Relaxed structures from a DFT study of one Kr atom on free-standing pristine hexagonal bilayer SiO2

They can include metastable forms, forms that only their symmetry keeps from distorting, and reference structures, such as a clean host or a free molecule. Many lattices were held, and may come from another functional. Learned potentials proposed many of the starting structures, and made any amorphous part.

A sheet (1 Kr, 56 O and 28 Si atoms), relaxed in r2SCAN+rVV10:
85
Lattice="13.1536 4.5565 0 -10.5229 9.1131 0 0 0 18" pbc="T T F"
O -1.321 2.289 5.61
O 1.309 2.268 5.61
O 3.94 2.289 5.609
O -5.249 4.556 5.611
O 0.012 4.557 5.61
O 5.274 4.557 5.61
O 10.536 4.556 5.611
O -6.583 6.824 5.609
O -3.952 6.846 5.61
O -1.322 6.824 5.61
O 1.309 6.846 5.611
O 3.94 6.824 5.61
O 6.571 6.846 5.61
O 9.202 6.824 5.61
O -7.879 9.113 5.61
O -2.618 9.113 5.61
O 2.644 9.113 5.61
O -3.952 11.381 5.61
O -1.321 11.402 5.61
O 1.309 11.38 5.61
O 3.94 11.402 5.61
Si 2.631 1.519 6.145
Si 0 3.038 6.145
Si 5.262 3.038 6.146
Si -5.261 6.075 6.146
Si 0 6.076 6.146
Si 5.262 6.076 6.146
Si 10.523 6.075 6.146
Si -7.892 7.594 6.145
Si -2.631 7.594 6.146
Si 2.631 7.594 6.146
Si 7.893 7.594 6.146
Si -2.63 10.632 6.146
Si 2.631 10.632 6.146
Si 0 12.151 6.146
O 2.632 1.519 7.758
O 0 3.038 7.758
O 5.262 3.038 7.758
O -5.261 6.076 7.758
O 0 6.076 7.759
O 5.262 6.076 7.759
O 10.523 6.075 7.759
O -7.891 7.594 7.758
O -2.631 7.594 7.759
O 2.631 7.594 7.759
O 7.893 7.594 7.759
O -2.63 10.632 7.759
O 2.631 10.632 7.758
O 0 12.15 7.759
Si 2.632 1.52 9.37
Si 0.001 3.039 9.371
Si 5.262 3.038 9.371
Si -5.261 6.075 9.371
Si 0.001 6.076 9.371
Si 5.262 6.076 9.372
Si 10.523 6.076 9.371
Si -7.891 7.594 9.37
Si -2.63 7.594 9.372
Si 2.632 7.594 9.372
Si 7.893 7.594 9.371
Si -2.631 10.632 9.372
Si 2.631 10.631 9.371
Si 0 12.15 9.371
O -1.308 2.267 9.906
O 1.324 2.293 9.905
O 3.954 2.266 9.907
O 6.585 2.291 9.907
O -0.014 4.557 9.907
O 5.247 4.557 9.907
O 10.508 4.557 9.907
O -6.569 6.847 9.907
O -3.938 6.822 9.907
O -1.307 6.848 9.907
O 1.323 6.822 9.907
O 3.954 6.848 9.907
O 6.585 6.822 9.907
O 9.215 6.847 9.907
O -7.904 9.113 9.905
O -2.646 9.113 9.907
O 2.617 9.113 9.907
O 7.878 9.113 9.907
O -1.308 11.379 9.907
O 1.322 11.402 9.906
O 3.955 11.378 9.905
Kr 0.039 0.015 12.391

A sheet (1 Kr, 56 O and 28 Si atoms), relaxed in r2SCAN+rVV10:
85
Lattice="13.1536 4.5565 0 -10.5229 9.1131 0 0 0 18" pbc="T T F"
O 3.956 2.278 6.825
O -0.021 4.567 6.825
O -6.557 6.848 6.825
O 9.202 6.844 6.825
O 2.625 9.104 6.825
O -1.314 11.369 6.825
O -1.316 2.272 6.873
O 1.32 2.295 6.874
O 6.583 2.292 6.859
O 5.256 4.559 6.853
O 10.506 4.552 6.874
O -3.93 6.811 6.854
O 1.324 6.822 6.859
O 3.95 6.838 6.853
O 6.578 6.83 6.854
O -1.302 6.861 6.854
O -7.898 9.117 6.873
O -2.659 9.112 6.854
O 7.877 9.112 6.858
O 1.321 11.394 6.873
O 3.958 11.379 6.875
Si 2.645 1.532 7.387
Si 5.261 3.041 7.387
Si -0.005 3.058 7.387
Si -5.259 6.075 7.387
Si -0.001 6.078 7.387
Si 5.261 6.075 7.391
Si 10.504 6.081 7.387
Si -7.872 7.588 7.387
Si -2.631 7.594 7.391
Si 2.633 7.593 7.387
Si 7.89 7.592 7.387
Si -2.632 10.63 7.387
Si 2.635 10.612 7.387
Si -0.015 12.136 7.387
O 2.699 1.563 8.999
O 5.25 3.037 9.001
O -0.006 3.119 8.999
O -5.267 6.084 9.001
O -0.005 6.066 9.001
O 5.261 6.075 9.002
O 10.451 6.113 8.999
O -7.818 7.558 8.999
O -2.63 7.595 9.003
O 2.636 7.605 9.001
O 7.899 7.585 9.001
O 2.634 10.55 8.999
O -2.62 10.633 9.001
O -0.069 12.105 8.999
Kr 2.63 13.667 8.996
Si 2.646 1.532 10.61
Si 5.262 3.04 10.615
Si -0.004 3.057 10.61
Si -5.259 6.077 10.615
Si -0.002 6.077 10.615
Si 5.262 6.076 10.614
Si 10.504 6.082 10.61
Si -7.873 7.588 10.61
Si -2.63 7.595 10.615
Si 2.632 7.593 10.615
Si 7.89 7.594 10.615
Si -2.631 10.63 10.615
Si 2.635 10.612 10.61
Si -0.015 12.137 10.61
O -1.324 2.286 11.124
O 1.312 2.28 11.123
O -5.254 4.557 11.144
O 10.523 4.553 11.123
O 1.312 6.841 11.144
O 6.567 6.849 11.15
O -7.881 9.117 11.124
O -3.95 11.385 11.144
O 1.313 11.38 11.124
O 3.949 11.393 11.123
O 3.947 2.294 11.175
O 0 4.565 11.175
O 5.279 4.558 11.15
O -6.569 6.83 11.175
O -3.944 6.834 11.151
O -1.315 6.838 11.151
O 3.939 6.82 11.15
O 9.194 6.829 11.175
O -2.633 9.112 11.151
O 2.643 9.105 11.175
O -1.323 11.388 11.175

A sheet (1 Kr, 56 O and 28 Si atoms), relaxed in r2SCAN+rVV10:
85
Lattice="13.1536 4.5565 0 -10.5229 9.1131 0 0 0 18" pbc="T T F"
Kr 13.147 4.553 5.588
O -1.32 2.288 8.116
O 1.311 2.271 8.116
O 3.941 2.288 8.115
O -5.252 4.558 8.115
O 0.011 4.558 8.115
O 5.273 4.557 8.114
O 10.532 4.558 8.116
O -6.582 6.828 8.115
O -3.951 6.845 8.114
O -1.32 6.826 8.115
O 1.31 6.845 8.115
O 3.941 6.826 8.114
O 6.572 6.845 8.114
O 9.203 6.828 8.115
O -7.882 9.114 8.115
O -2.619 9.114 8.114
O 2.642 9.114 8.115
O -3.951 11.382 8.114
O -1.32 11.402 8.116
O 1.31 11.383 8.115
O 3.942 11.4 8.115
Si 5.262 6.076 8.65
Si 2.631 1.52 8.651
Si 0 3.039 8.651
Si 5.262 3.038 8.65
Si -5.261 6.077 8.65
Si 0 6.076 8.65
Si 10.523 6.077 8.651
Si -7.892 7.595 8.651
Si -2.63 7.595 8.65
Si 2.631 7.595 8.65
Si 7.892 7.595 8.65
Si -2.63 10.633 8.65
Si 2.631 10.633 8.651
Si 0.001 12.152 8.651
O 2.629 1.519 10.263
O 0 3.038 10.264
O 5.262 3.038 10.263
O -5.261 6.076 10.263
O 0 6.076 10.263
O 5.262 6.075 10.262
O 10.524 6.076 10.264
O -7.893 7.595 10.264
O -2.631 7.595 10.263
O 2.631 7.595 10.263
O 7.892 7.595 10.263
O -2.631 10.632 10.263
O 2.631 10.634 10.264
O 0.002 12.152 10.264
Si 2.63 1.519 11.876
Si 0 3.039 11.877
Si 5.261 3.038 11.875
Si -5.261 6.076 11.875
Si 0 6.077 11.876
Si 5.262 6.075 11.875
Si 10.523 6.077 11.877
Si -7.892 7.595 11.876
Si -2.631 7.595 11.875
Si 2.631 7.595 11.876
Si 7.892 7.595 11.875
Si -2.631 10.633 11.876
Si 2.631 10.633 11.876
Si 0 12.152 11.877
O -1.3 2.254 12.412
O 1.331 2.306 12.412
O 3.961 2.252 12.41
O 6.592 2.306 12.411
O -0.03 4.558 12.412
O 5.23 4.557 12.411
O 10.493 4.558 12.412
O -3.93 6.808 12.411
O 1.331 6.809 12.411
O 6.592 6.808 12.411
O -6.561 6.863 12.411
O -1.3 6.863 12.411
O 3.962 6.862 12.41
O 9.223 6.863 12.411
O -7.924 9.114 12.412
O -2.661 9.114 12.411
O 2.6 9.114 12.411
O 7.86 9.114 12.41
O -1.3 11.366 12.411
O 1.331 11.419 12.412
O 3.962 11.365 12.412
